Relaxed point defects in Ag2CuPTe4 (I-4)

Each is one defect in a periodic cell, named by the atoms that it adds and removes. Nearby atoms may have rearranged, and its site needn't be the most stable one. Unless it was free, the lattice is the bulk crystal's, which may come from another functional.

Cu in place of one P atom (Ag12Cu7P5Te24, charge -3, atomic moments summing to 0.7 μB), relaxed in r2SCAN+rVV10:
48
Lattice="-9.4095 3.1365 -5.7329 -3.1365 9.4095 5.7329 3.1365 9.4095 -5.7329" pbc="T T T"
Ag -6.249 12.502 -11.396
Ag -6.124 9.263 -8.643
P -3.111 12.486 -8.577
Ag -6.352 15.724 -8.432
Te -7.822 7.608 -7.134
Te -4.638 11.1 -7.135
Te -7.9 13.889 -6.981
Ag -9.357 9.424 -5.757
Cu -6.197 12.521 -5.757
Cu -6.377 6.101 -5.708
Ag -3.069 9.343 -5.729
Cu 0.006 12.522 -5.733
Ag -3.159 15.617 -5.726
Te -4.957 7.808 -4.445
Te -7.572 17.16 -4.432
Te -7.591 10.942 -4.328
Te -1.344 10.911 -4.3
Te -4.936 14.139 -4.34
Te -7.704 4.643 -4.157
Te 1.431 7.826 -4.214
Ag -3.128 6.214 -3
P -6.248 9.365 -2.901
Ag -3.202 12.519 -2.949
Ag -9.376 12.688 -2.923
P 0.027 9.382 -2.848
Cu -6.263 15.686 -2.843
Ag -3.128 18.814 -2.769
Te -1.576 7.997 -1.46
Te -10.993 10.898 -1.533
Te -1.653 14.376 -1.499
Te -1.498 1.732 -1.378
Te -4.686 4.502 -1.417
Te -4.765 10.797 -1.392
Te -7.83 14.323 -1.41
Te -4.702 17.041 -1.431
Te -7.808 8.09 -1.32
Cu -3.169 9.391 -0.054
Cu -9.536 9.48 -0.076
Ag -0.032 12.705 -0.099
Ag -6.364 12.57 0.018
Cu -3.113 15.796 0.024
Te -1.769 11.051 1.281
Te -4.446 14.049 1.285
Te -1.738 4.728 1.385
Te -4.508 7.798 1.374
Te -8.066 10.944 1.41
P -3.135 6.284 2.847
P -3.113 12.519 2.832

Cu in place of one P atom (Ag12Cu7P5Te24, charge -1, atomic moments summing to 0.7 μB), relaxed in r2SCAN+rVV10:
48
Lattice="-9.4095 3.1365 -5.7329 -3.1365 9.4095 5.7329 3.1365 9.4095 -5.7329" pbc="T T T"
Ag -6.259 12.561 -11.434
Ag -6.194 9.361 -8.637
P -3.137 12.539 -8.564
Ag -6.331 15.716 -8.46
Te -7.803 7.623 -7.128
Te -4.621 11.108 -7.113
Te -7.892 13.895 -6.997
Cu -6.319 6.119 -5.744
Ag -9.348 9.412 -5.733
Ag -3.034 9.358 -5.689
Cu -6.205 12.52 -5.733
Cu 0.002 12.525 -5.734
Ag -3.165 15.611 -5.745
Cu -6.418 18.854 -5.744
Te -4.945 7.832 -4.449
Te -7.617 17.164 -4.36
Te 1.408 7.873 -4.283
Te -7.596 10.938 -4.307
Te -1.323 10.926 -4.277
Te -4.937 14.147 -4.329
Te -7.695 4.676 -4.203
Ag -3.12 6.275 -2.982
P -6.266 9.363 -2.878
Ag -3.186 12.54 -2.942
Ag -9.41 12.591 -2.872
P 0.032 9.383 -2.815
Cu -6.245 15.7 -2.811
Te -11.029 10.844 -1.472
Te -7.827 14.287 -1.465
Te -1.622 14.353 -1.459
Te -4.674 17.103 -1.471
Te -1.507 1.782 -1.421
Te -4.679 4.52 -1.419
Te -1.561 8.01 -1.414
Te -4.757 10.8 -1.406
Te -7.834 8.085 -1.306
Cu -3.175 9.409 -0.022
Ag -6.367 12.528 0.003
Ag -0.044 12.646 -0.012
Cu -3.13 15.778 -0.013
Te -4.483 14.07 1.277
Te -1.747 4.727 1.387
Te -4.527 7.79 1.383
Te -8.107 10.985 1.408
Te -1.782 11.028 1.365
P -3.143 6.262 2.845
P -3.116 12.568 2.839
Ag -6.26 9.454 2.894

Cu in place of one P atom (Ag12Cu7P5Te24, charge +1, atomic moments summing to 0.7 μB), relaxed in r2SCAN+rVV10:
48
Lattice="-9.4095 3.1365 -5.7329 -3.1365 9.4095 5.7329 3.1365 9.4095 -5.7329" pbc="T T T"
Ag -6.277 12.59 -11.416
Ag -6.256 9.382 -8.63
P -3.142 12.571 -8.56
Ag -6.338 15.698 -8.467
Te -7.814 7.628 -7.112
Te -4.632 11.119 -7.128
Te -7.894 13.894 -6.978
Cu -6.266 6.135 -5.774
Ag -9.362 9.411 -5.695
Ag -3.032 9.396 -5.677
Cu -6.208 12.509 -5.697
Ag -3.153 15.615 -5.724
Cu -6.413 18.844 -5.721
Te -4.932 7.861 -4.456
Te 1.384 7.894 -4.297
Te -7.597 10.927 -4.287
Te -1.316 10.955 -4.277
Te -4.918 14.13 -4.307
Te -7.641 17.194 -4.323
Te -7.675 4.708 -4.238
Ag -3.134 6.286 -2.988
Ag -9.436 12.548 -2.864
Ag -3.175 12.524 -2.938
P -0.011 15.675 -2.878
P -6.265 9.353 -2.845
P 0.014 9.396 -2.787
Cu -6.249 15.699 -2.827
Te -7.808 14.258 -1.501
Te -1.619 14.357 -1.46
Te -4.705 17.121 -1.474
Te -1.515 1.787 -1.431
Te -4.676 4.54 -1.409
Te -1.556 7.994 -1.407
Te -11.049 10.836 -1.423
Te -4.741 10.793 -1.402
Te -7.849 8.061 -1.296
Cu -3.125 3.128 -0.012
Cu -3.164 9.393 -0.012
Ag -6.345 12.515 -0.003
Ag -0.069 12.654 0.02
Cu -3.139 15.792 -0.035
Te -4.482 14.085 1.276
Te -1.753 4.725 1.4
Te -4.546 7.806 1.416
Te -8.115 11.01 1.394
Te -1.782 11.024 1.388
P -3.125 12.578 2.844
Ag -6.303 9.479 2.871

Cu in place of one P atom (Ag12Cu7P5Te24, charge +2), relaxed in HSE06:
48
Lattice="-9.4095 3.1365 -5.7329 -3.1365 9.4095 5.7329 3.1365 9.4095 -5.7329" pbc="T T T"
Ag -6.276 12.563 -11.401
Ag -6.276 9.36 -8.63
P -3.123 12.557 -8.573
Ag -6.353 15.665 -8.474
Te -4.593 11.115 -7.171
Te -7.85 7.592 -7.127
Te -7.952 13.856 -6.989
Cu -6.244 6.121 -5.755
Cu -6.36 18.843 -5.772
Ag -9.373 9.421 -5.701
Cu -6.166 12.516 -5.722
Ag -3.135 15.592 -5.741
Ag -3.013 9.428 -5.648
Te -4.962 7.914 -4.443
Te -7.626 17.223 -4.361
Te 1.367 7.919 -4.269
Te -7.547 10.906 -4.309
Te -4.932 14.148 -4.316
Te -7.654 4.66 -4.224
Te -1.266 10.958 -4.243
Ag -3.151 6.257 -3.027
Ag -9.423 12.503 -2.908
Ag -3.19 12.511 -2.946
Ag -3.179 18.865 -2.86
P -6.247 9.369 -2.838
P 0.001 9.384 -2.785
Cu -6.271 15.723 -2.843
Te -7.814 14.252 -1.536
Te -1.612 14.389 -1.502
Te -1.478 1.771 -1.442
Te -4.692 4.502 -1.439
Te -1.548 7.999 -1.437
Te -11.081 10.808 -1.448
Te -4.769 10.788 -1.405
Te -4.728 17.11 -1.442
Te -7.791 8.049 -1.35
Cu -3.081 3.128 -0.023
Cu -3.138 9.399 0.009
Ag -6.366 12.529 -0.007
Ag -0.082 12.688 -0.003
Cu -3.13 15.785 -0.008
Te -4.444 14.023 1.3
Te -1.763 4.757 1.425
Te -4.541 7.779 1.428
Te -8.115 11.016 1.409
Te -1.759 11.065 1.408
P -3.15 6.275 2.836
P -3.125 12.553 2.856

Cu in place of one P atom (Ag12Cu7P5Te24), relaxed in HSE06:
48
Lattice="-9.4095 3.1365 -5.7329 -3.1365 9.4095 5.7329 3.1365 9.4095 -5.7329" pbc="T T T"
Ag -6.227 9.4 -8.626
P -3.155 12.587 -8.553
Ag -6.328 15.713 -8.454
Te -7.845 7.619 -7.143
Te -4.597 11.149 -7.12
Te -7.938 13.884 -7.012
Cu -6.277 6.142 -5.774
Ag -9.417 3.193 -5.709
Ag -9.371 9.41 -5.717
Ag -3.052 9.399 -5.659
Cu -6.212 12.531 -5.701
Ag -3.18 15.605 -5.724
Cu -6.4 18.842 -5.71
Te -4.969 7.887 -4.41
Te 1.386 7.942 -4.25
Te -7.595 10.904 -4.285
Te -4.956 14.159 -4.282
Te -7.641 17.163 -4.32
Te -7.667 4.684 -4.216
Te -1.309 10.937 -4.245
Ag -3.124 6.286 -2.992
P -6.282 9.372 -2.858
Ag -3.197 12.54 -2.924
P -0.029 15.679 -2.866
P 0.015 9.414 -2.794
Ag -9.465 12.54 -2.85
Cu -6.24 15.737 -2.733
Te -1.483 1.838 -1.451
Te -7.832 14.232 -1.499
Te -1.604 14.376 -1.452
Te -4.666 17.168 -1.463
Te -4.717 4.521 -1.431
Te -1.527 8.029 -1.428
Te -11.084 10.803 -1.438
Te -4.788 10.768 -1.413
Te -7.8 8.091 -1.315
Cu -3.127 3.144 0.004
Cu -3.161 9.404 -0.004
Ag -6.358 12.514 0.003
Ag -0.069 12.645 0.015
Cu -3.117 15.807 -0.001
Te -4.459 14.051 1.292
Te -1.785 4.775 1.437
Te -4.525 7.769 1.419
Te -8.147 11.042 1.433
Te -1.808 11.053 1.409
P -3.116 12.599 2.841
Ag -6.256 9.499 2.875

Cu in place of one P atom (Ag12Cu7P5Te24, charge -1, atomic moments summing to 0.7 μB), loosely relaxed in HSE06:
48
Lattice="-9.4095 3.1365 -5.7329 -3.1365 9.4095 5.7329 3.1365 9.4095 -5.7329" pbc="T T T"
Ag -6.182 9.344 -8.645
P -3.14 12.538 -8.563
Ag -6.335 15.713 -8.449
Te -7.842 7.597 -7.148
Te -4.585 11.118 -7.127
Te -7.943 13.866 -7.015
Ag -3.173 15.601 -5.752
Cu -6.396 18.848 -5.753
Ag -9.404 3.154 -5.712
Cu -6.312 6.121 -5.728
Ag -9.361 9.406 -5.745
Ag -3.04 9.358 -5.673
Cu -6.201 12.514 -5.741
Te -4.98 7.872 -4.412
Te -7.597 17.132 -4.384
Te -7.586 10.904 -4.3
Te -1.298 10.909 -4.261
Te -4.966 14.168 -4.337
Te -7.684 4.647 -4.182
Te 1.403 7.905 -4.244
Ag -3.122 6.27 -3.001
Ag -3.194 12.544 -2.955
P -6.271 9.376 -2.874
Ag -9.424 12.574 -2.869
P 0.027 9.392 -2.819
Cu -6.237 15.718 -2.763
Te -11.071 10.81 -1.483
Te -7.842 14.267 -1.464
Te -1.597 14.38 -1.482
Te -4.649 17.128 -1.453
Te -1.475 1.813 -1.444
Te -4.716 4.5 -1.448
Te -1.528 8.03 -1.44
Te -4.789 10.782 -1.429
Te -7.782 8.099 -1.336
Cu -3.125 3.128 -0.002
Cu -3.157 9.416 -0.021
Ag -6.37 12.521 0.003
Ag -0.057 12.65 -0.021
Cu -3.107 15.782 0.012
Te -4.451 14.029 1.298
Te -1.772 4.763 1.418
Te -4.506 7.759 1.383
Te -8.128 11.01 1.429
Te -1.798 11.061 1.386
P -3.152 6.27 2.837
P -3.114 12.572 2.84
Ag -6.242 9.46 2.888

Cu in place of one P atom (Ag12Cu7P5Te24, charge -2, atomic moments summing to 1.5 μB), loosely relaxed in HSE06:
48
Lattice="-9.4095 3.1365 -5.7329 -3.1365 9.4095 5.7329 3.1365 9.4095 -5.7329" pbc="T T T"
Ag -6.276 12.557 -11.432
Ag -6.184 9.336 -8.639
P -3.137 12.529 -8.579
Ag -6.345 15.713 -8.44
Te -7.868 7.602 -7.138
Te -4.583 11.125 -7.139
Te -7.935 13.862 -6.999
Cu -6.401 18.867 -5.76
Cu -6.313 6.124 -5.743
Ag -9.376 9.416 -5.732
Ag -3.042 9.36 -5.682
Cu -6.19 12.51 -5.74
Ag -3.165 15.603 -5.745
Te -4.979 7.87 -4.419
Te -7.622 17.162 -4.376
Te -7.577 10.899 -4.302
Te -1.302 10.91 -4.252
Te -4.931 14.136 -4.322
Te -7.683 4.649 -4.183
Te 1.404 7.895 -4.227
Ag -3.121 6.273 -3
P -6.275 9.36 -2.873
Ag -3.192 12.522 -2.943
Ag -9.415 12.583 -2.87
P 0.036 9.398 -2.824
Cu -6.24 15.711 -2.804
Te -4.719 4.492 -1.46
Te -11.074 10.825 -1.497
Te -7.834 14.269 -1.463
Te -1.587 14.379 -1.483
Te -4.668 17.117 -1.454
Te -1.476 1.809 -1.443
Te -1.524 8.037 -1.443
Te -4.794 10.755 -1.418
Te -7.794 8.095 -1.325
Cu -3.129 3.127 -0.004
Cu -3.151 9.41 -0.019
Ag -6.349 12.54 -0.002
Ag -0.048 12.652 -0.032
Cu -3.108 15.796 -0.001
Te -4.444 14.043 1.303
Te -1.782 4.765 1.424
Te -4.5 7.76 1.384
Te -8.116 11.014 1.418
Te -1.801 11.07 1.381
P -3.158 6.275 2.843
P -3.12 12.574 2.836
Ag -6.247 9.451 2.908

Cu in place of one P atom (Ag12Cu7P5Te24, charge -4), relaxed in HSE06:
48
Lattice="-9.4095 3.1365 -5.7329 -3.1365 9.4095 5.7329 3.1365 9.4095 -5.7329" pbc="T T T"
Ag -6.273 12.493 -11.416
Ag -6.082 9.209 -8.645
P -3.123 12.459 -8.571
Ag -6.386 15.729 -8.33
Te -7.879 7.6 -7.112
Te -4.592 11.081 -7.138
Te -7.968 13.853 -6.933
Cu -6.164 12.52 -5.774
Cu -6.409 6.074 -5.657
Ag -3.049 9.344 -5.66
Ag -9.381 9.464 -5.749
Ag -3.173 15.596 -5.748
Te -7.566 17.156 -4.464
Te -5.022 7.863 -4.422
Te -7.57 10.933 -4.296
Te -4.921 14.132 -4.328
Te -1.28 10.912 -4.244
Te -7.745 4.602 -4.077
Te 1.462 7.842 -4.126
Ag -3.128 6.237 -3.072
Ag -3.255 12.46 -3.015
P -6.275 9.374 -2.869
Ag -9.328 12.743 -2.898
Cu -6.271 15.689 -2.851
P 0.05 9.389 -2.829
Ag -3.123 18.749 -2.725
Te -11.045 10.929 -1.624
Te -1.664 14.423 -1.588
Te -4.706 4.479 -1.489
Te -1.558 8.03 -1.494
Te -1.478 1.758 -1.434
Te -4.805 10.765 -1.385
Te -4.73 17.034 -1.38
Te -7.803 8.138 -1.297
Te -7.819 14.369 -1.347
Ag -0.056 12.785 -0.152
Cu -9.599 9.541 -0.098
Cu -3.115 3.136 -0.009
Cu -3.122 9.424 -0.024
Ag -6.363 12.581 0.03
Cu -3.081 15.843 0.05
Te -4.482 7.761 1.337
Te -1.762 11.129 1.309
Te -4.395 14.032 1.295
Te -1.748 4.769 1.431
Te -8.091 10.961 1.436
P -3.158 6.292 2.827
P -3.107 12.544 2.844

Cu in place of one P atom (Ag12Cu7P5Te24, charge -3, atomic moments summing to 0.8 μB), relaxed in HSE06:
48
Lattice="-9.4095 3.1365 -5.7329 -3.1365 9.4095 5.7329 3.1365 9.4095 -5.7329" pbc="T T T"
Ag -6.255 12.509 -11.425
Ag -6.093 9.227 -8.664
P -3.128 12.477 -8.577
Ag -6.368 15.726 -8.389
Te -7.847 7.582 -7.143
Te -4.595 11.089 -7.144
Te -7.96 13.843 -6.994
Ag -9.365 9.417 -5.769
Cu -6.186 12.508 -5.776
Ag -3.169 15.601 -5.764
Cu -6.371 6.083 -5.674
Ag -3.049 9.339 -5.692
Te -7.542 17.13 -4.473
Te -4.995 7.855 -4.427
Te -4.963 14.168 -4.37
Te -7.581 10.913 -4.314
Te -1.308 10.906 -4.255
Te 1.45 7.856 -4.172
Te -7.723 4.611 -4.113
Ag -3.13 6.231 -3.032
Ag -3.238 12.536 -2.98
P -6.257 9.379 -2.894
Ag -9.353 12.688 -2.897
P 0.034 9.38 -2.847
Cu -6.268 15.704 -2.819
Ag -3.109 18.782 -2.757
Te -11.047 10.881 -1.587
Te -4.714 4.47 -1.473
Te -1.541 8.02 -1.479
Te -1.628 14.394 -1.53
Te -1.468 1.769 -1.431
Te -4.789 10.775 -1.417
Te -7.821 14.319 -1.373
Te -4.685 17.049 -1.401
Te -7.778 8.132 -1.337
Cu -9.554 9.501 -0.092
Ag -0.04 12.709 -0.103
Cu -3.12 3.119 -0.006
Cu -3.137 9.411 -0.041
Ag -6.368 12.548 0.03
Cu -3.091 15.8 0.049
Te -4.487 7.757 1.348
Te -1.781 11.093 1.33
Te -4.423 14.016 1.302
Te -1.766 4.765 1.421
Te -8.099 10.959 1.449
P -3.159 6.284 2.83
P -3.11 12.545 2.839

Cu in place of one P atom (Ag12Cu7P5Te24, charge +1, atomic moments summing to 0.7 μB), relaxed in HSE06:
48
Lattice="-9.4095 3.1365 -5.7329 -3.1365 9.4095 5.7329 3.1365 9.4095 -5.7329" pbc="T T T"
Ag -6.257 9.378 -8.628
P -3.143 12.585 -8.563
Ag -6.346 15.693 -8.461
Te -4.591 11.131 -7.153
Te -7.849 7.601 -7.135
Te -7.948 13.86 -7.011
Cu -6.26 6.127 -5.768
Ag -9.414 3.184 -5.694
Ag -9.367 9.411 -5.704
Ag -3.035 9.402 -5.66
Cu -6.2 12.505 -5.716
Ag -3.156 15.604 -5.731
Cu -6.383 18.847 -5.734
Te -4.975 7.898 -4.424
Te 1.38 7.932 -4.269
Te -7.576 10.908 -4.279
Te -1.289 10.937 -4.254
Te -4.935 14.132 -4.312
Te -7.638 17.19 -4.343
Te -7.666 4.682 -4.218
Ag -3.14 6.275 -3.006
Ag -9.445 12.531 -2.871
Ag -3.181 12.518 -2.934
P -6.268 9.371 -2.839
P 0.006 9.394 -2.798
Cu -6.246 15.716 -2.813
Te -7.803 14.244 -1.51
Te -1.598 14.383 -1.477
Te -4.699 17.126 -1.457
Te -1.485 1.811 -1.45
Te -4.711 4.519 -1.432
Te -1.533 8.012 -1.428
Te -11.084 10.807 -1.437
Te -4.776 10.772 -1.404
Te -7.799 8.07 -1.327
Cu -3.113 3.138 -0.01
Cu -3.147 9.396 0.008
Ag -6.351 12.51 0.005
Ag -0.075 12.655 0.002
Cu -3.118 15.793 -0.008
Te -4.452 14.041 1.302
Te -1.778 4.764 1.428
Te -4.537 7.775 1.433
Te -8.141 11.037 1.423
Te -1.783 11.06 1.414
P -3.124 12.578 2.846
P -3.153 6.274 2.85
Ag -6.294 9.483 2.866

One interstitial Te atom (Ag12Cu6P6Te25, charge -2), loosely relaxed in r2SCAN+rVV10:
49
Lattice="-9.4095 3.1365 -5.7329 -3.1365 9.4095 5.7329 3.1365 9.4095 -5.7329" pbc="T T T"
Ag -5.927 11.798 -10.621
Ag -5.968 9.625 -8.617
Ag -6.434 15.867 -8.492
Te -7.816 7.786 -7.434
Te -7.98 13.969 -7.067
Te -4.532 11.342 -7.005
Cu -6.483 6.292 -5.882
Ag -3.023 9.222 -5.818
Cu -6.425 12.504 -5.744
Ag -2.963 15.618 -5.449
Te -4.977 7.845 -4.51
Te -7.776 10.861 -4.369
Te -5.081 14.194 -4.38
Te -7.675 17.218 -4.432
Te -7.863 4.804 -4.292
Te -1.457 10.959 -4.339
Te 1.063 7.717 -4.128
Ag -3.093 6.353 -3.057
P -6.26 9.407 -2.977
Ag -9.629 12.567 -2.993
Ag -3.198 12.67 -2.914
P -6.387 15.737 -2.864
P -6.295 3.432 -2.807
P -0.124 9.489 -2.824
Te -4.636 17.61 -2.108
Te -8.025 14.329 -1.584
Te -1.599 14.502 -1.485
Te -4.553 4.604 -1.35
Te -7.58 7.897 -1.418
Te -1.627 8.071 -1.358
Te -4.788 10.823 -1.446
Te -10.867 10.739 -1.323
Ag -1.61 18.027 -1.275
Te -0.723 1.816 -0.761
Cu -3.329 16.151 -0.517
Cu -3.131 2.66 -0.444
Ag -6.292 12.7 -0.197
Ag -0.08 6.114 -0.116
Cu -9.271 9.171 -0.145
Ag -0.174 12.674 -0.054
Cu -3.254 9.445 -0.007
Te -4.555 14.455 0.89
Te -8.363 11.322 1.11
Te -1.927 4.558 1.218
Te -1.926 11.137 1.351
Te -4.398 7.88 1.613
P -2.982 6.192 2.761
P -3.321 12.714 2.77
Te -6.256 10.771 2.957

One interstitial Te atom (Ag12Cu6P6Te25), loosely relaxed in r2SCAN+rVV10:
49
Lattice="-9.4095 3.1365 -5.7329 -3.1365 9.4095 5.7329 3.1365 9.4095 -5.7329" pbc="T T T"
Ag -6.491 15.604 -8.584
Ag -6.435 9.742 -8.304
Te -7.959 7.665 -7.146
Te -7.974 13.791 -7.075
Te -4.459 11.179 -6.991
Cu -6.403 12.212 -5.904
Cu -6.398 6.268 -5.78
Cu -6.242 18.654 -5.708
Ag -3.01 9.345 -5.452
Ag -9.232 15.7 -5.513
Ag -2.783 15.478 -5.433
Te -5.663 14.54 -4.854
Te 1.496 7.932 -4.447
Te -5.11 7.959 -4.406
Te -7.735 4.715 -4.32
Te -1.171 10.994 -4.328
Te -7.737 10.959 -4.223
Te -7.875 17.583 -4.115
Ag -3.236 6.342 -3.105
Te -3.407 13.974 -3.112
P 0.065 9.328 -3.014
P -6.317 3.174 -2.926
Ag -9.495 12.734 -2.91
P -6.458 15.938 -2.902
P -6.621 9.176 -2.805
Ag -3.328 11.246 -2.717
Te -4.681 4.524 -1.575
Te -1.563 8.009 -1.616
Te -1.534 1.727 -1.535
Te -10.792 10.742 -1.473
Te -7.864 14.434 -1.456
Te -4.708 17.14 -1.42
Te -1.226 14.422 -1.312
Te -7.912 7.586 -1.189
Te -5.304 10.469 -1.074
Cu -3.036 9.612 -0.421
Cu -3.075 3.189 -0.181
Ag -12.376 12.555 -0.227
Ag -0.025 6.395 -0.053
Cu -3.036 15.774 -0.093
Ag -6.311 12.811 0.025
Te -1.734 4.747 1.313
Te -4.253 7.983 1.295
Te -8.119 11.109 1.27
Te -1.825 11.082 1.258
Te -4.411 14.178 1.312
Ag -6.327 9.432 2.676
P -2.995 6.37 2.773
P -3.173 12.582 2.779

One interstitial Te atom (Ag12Cu6P6Te25, charge +2), loosely relaxed in r2SCAN+rVV10:
49
Lattice="-9.4095 3.1365 -5.7329 -3.1365 9.4095 5.7329 3.1365 9.4095 -5.7329" pbc="T T T"
Ag -6.019 10.7 -9.402
Te -4.577 11.174 -7.197
Te -7.988 7.593 -7.131
Te -7.843 13.94 -7.13
Cu -6.286 6.271 -5.837
Ag -3.024 9.317 -5.823
Cu -6.268 12.475 -5.819
Cu -6.302 18.751 -5.761
Ag -9.363 9.408 -5.671
Cu -0.077 12.51 -5.712
Ag -9.277 15.534 -5.483
Te 0.832 8.317 -4.731
Te -7.578 4.663 -4.355
Te -4.948 7.908 -4.446
Te -4.787 13.994 -4.428
Te -7.62 10.948 -4.32
Te -1.543 11.056 -4.275
Te -7.394 17.105 -4.124
P -6.178 3.148 -2.882
Ag -9.398 6.286 -2.901
Ag -3.21 6.444 -2.883
P -6.297 9.368 -2.905
Ag -9.463 12.521 -2.906
P -6.139 15.391 -2.896
P -0.176 9.562 -2.79
Ag -3.284 12.486 -2.752
Ag -3.284 18.693 -2.748
Te -1.411 14.178 -1.472
Te -4.659 4.529 -1.44
Te -7.809 7.995 -1.415
Te -1.529 8.012 -1.351
Te -10.991 10.73 -1.389
Te -7.844 14.226 -1.44
Te -1.639 1.662 -1.343
Te -4.798 10.674 -1.346
Te -4.687 16.758 -1.329
Ag -6.229 6.243 -0.06
Ag -6.387 12.432 -0.055
Cu -3.264 9.232 -0.021
Ag -12.457 12.549 -0.03
Cu -3.14 15.367 0.169
Te -1.782 4.713 1.337
Te -8.065 10.908 1.431
Te -1.946 10.873 1.387
Te -4.588 7.745 1.492
Te -4.753 13.938 1.515
Te -1.046 14.624 1.568
P -3.098 6.25 2.816
P -3.313 12.401 2.886

One interstitial Te atom (Ag12Cu6P6Te25, charge -1, atomic moments summing to 0.7 μB), loosely relaxed in r2SCAN+rVV10:
49
Lattice="-9.4095 3.1365 -5.7329 -3.1365 9.4095 5.7329 3.1365 9.4095 -5.7329" pbc="T T T"
Ag -5.91 11.903 -10.666
Ag -5.986 9.691 -8.678
Ag -6.412 15.853 -8.54
Te -7.756 7.887 -7.408
Te -7.943 13.955 -7.109
Te -4.535 11.332 -7.027
Cu -6.431 6.363 -5.9
Ag -3.031 9.234 -5.803
Cu -6.423 12.482 -5.758
Ag -2.987 15.643 -5.458
Te -4.951 7.861 -4.465
Te -7.768 10.866 -4.358
Te -1.451 10.973 -4.357
Te -5.083 14.181 -4.412
Te -7.696 17.216 -4.43
Te -7.799 4.852 -4.327
Te 1.103 7.79 -4.19
Ag -3.094 6.36 -2.98
P -6.275 9.405 -2.955
Ag -9.622 12.545 -2.979
Ag -3.217 12.658 -2.931
P -6.408 15.699 -2.902
P -6.318 3.424 -2.826
P -0.14 9.508 -2.827
Te -4.695 17.462 -2.034
Te -8.022 14.326 -1.569
Te -4.783 10.809 -1.455
Te -1.594 14.437 -1.476
Te -4.603 4.599 -1.354
Te -7.621 7.914 -1.408
Te -1.616 8.083 -1.329
Te -10.91 10.73 -1.337
Ag -1.629 18.026 -1.264
Te -0.727 1.925 -0.878
Cu -3.145 2.679 -0.467
Cu -3.307 16.054 -0.435
Ag -6.318 12.667 -0.209
Ag -0.088 6.123 -0.072
Cu -9.31 9.189 -0.132
Ag -0.123 12.628 -0.075
Cu -3.284 9.424 0.019
Te -4.586 14.362 1.008
Te -8.364 11.29 1.135
Te -1.943 4.56 1.22
Te -1.896 11.12 1.325
Te -4.435 7.874 1.647
P -3.155 12.774 2.748
P -3.015 6.173 2.773
Te -6.269 10.729 2.973

One interstitial Te atom (Ag12Cu6P6Te25, charge +1, atomic moments summing to 0.7 μB), loosely relaxed in r2SCAN+rVV10:
49
Lattice="-9.4095 3.1365 -5.7329 -3.1365 9.4095 5.7329 3.1365 9.4095 -5.7329" pbc="T T T"
Ag -6.348 15.734 -8.536
Te -4.684 11.109 -7.348
Te -7.973 7.576 -7.117
Te -7.844 13.994 -6.979
Ag -3.045 9.337 -5.94
Cu -6.229 12.433 -5.852
Cu -6.269 6.239 -5.823
Ag -9.403 3.222 -5.704
Ag -9.35 9.394 -5.67
Cu -0.152 12.545 -5.697
Cu -6.447 18.796 -5.681
Ag -9.203 15.358 -5.091
Te 0.854 8.232 -4.696
Te -4.974 7.957 -4.464
Te -4.727 13.909 -4.42
Te -7.627 4.733 -4.305
Te -7.65 10.992 -4.314
Te -1.587 11.019 -4.3
Ag -8.65 19.823 -4.216
Te -7.364 17.078 -3.991
Ag -9.492 12.684 -2.971
P -6.234 3.178 -2.873
Ag -3.247 6.502 -2.885
P -6.349 9.393 -2.902
P -6.037 15.322 -2.869
P -0.104 9.602 -2.822
Ag -3.318 18.753 -2.752
Ag -3.191 12.502 -2.681
Te -4.716 4.571 -1.444
Te -1.471 8.02 -1.391
Te -7.892 8.072 -1.368
Te -4.786 10.659 -1.372
Te -11.017 10.836 -1.421
Te -1.225 14.065 -1.433
Te -7.794 14.19 -1.401
Te -1.696 1.715 -1.323
Te -4.602 16.743 -1.312
Ag -6.32 6.28 -0.073
Cu -3.29 9.122 -0.094
Ag -6.307 12.413 0.003
Cu -3.079 15.221 0.009
Te -1.81 4.737 1.331
Te -2.093 10.878 1.343
Te -8.097 10.96 1.42
Te -4.648 7.754 1.488
Te -4.744 14.01 1.523
Te -1.06 14.618 1.556
P -3.136 6.282 2.817
P -3.359 12.445 2.91

One interstitial Te atom (Ag12Cu6P6Te25, charge +2), relaxed in HSE06:
49
Lattice="-9.4095 3.1365 -5.7329 -3.1365 9.4095 5.7329 3.1365 9.4095 -5.7329" pbc="T T T"
Ag -6.005 10.698 -9.389
Te -8.021 7.561 -7.199
Te -4.534 11.215 -7.217
Te -7.861 13.894 -7.177
Cu -6.276 6.28 -5.822
Ag -3.02 9.327 -5.832
Cu -6.253 12.464 -5.8
Ag -9.362 9.393 -5.703
Cu -0.074 12.511 -5.711
Cu -6.294 18.742 -5.742
Ag -9.256 15.498 -5.501
Te 0.843 8.321 -4.719
Te -4.966 7.951 -4.424
Te -4.819 14.034 -4.392
Te -7.573 4.636 -4.338
Te -7.623 10.914 -4.311
Te -1.525 11.036 -4.248
Te -7.421 17.089 -4.082
P -6.172 3.168 -2.895
Ag -9.403 6.285 -2.915
Ag -3.223 6.448 -2.887
P -6.312 9.372 -2.9
Ag -9.481 12.514 -2.914
P -6.152 15.402 -2.859
P -0.173 9.554 -2.807
Ag -3.299 12.494 -2.741
Ag -3.28 18.698 -2.748
Te -4.685 4.519 -1.459
Te -7.828 14.232 -1.454
Te -7.787 8.003 -1.436
Te -1.501 8.031 -1.383
Te -4.822 10.638 -1.358
Te -11.016 10.704 -1.4
Te -1.366 14.214 -1.446
Te -1.607 1.679 -1.341
Te -4.705 16.752 -1.329
Ag -6.236 6.242 -0.058
Ag -6.386 12.423 -0.07
Ag -12.446 12.564 -0.056
Cu -3.243 9.225 -0.006
Cu -3.155 15.377 0.191
Te -1.797 4.742 1.342
Te -1.966 10.923 1.398
Te -4.566 7.715 1.51
Te -8.078 10.94 1.452
Te -4.741 13.921 1.528
Te -1.039 14.606 1.562
P -3.091 6.252 2.823
P -3.327 12.403 2.865
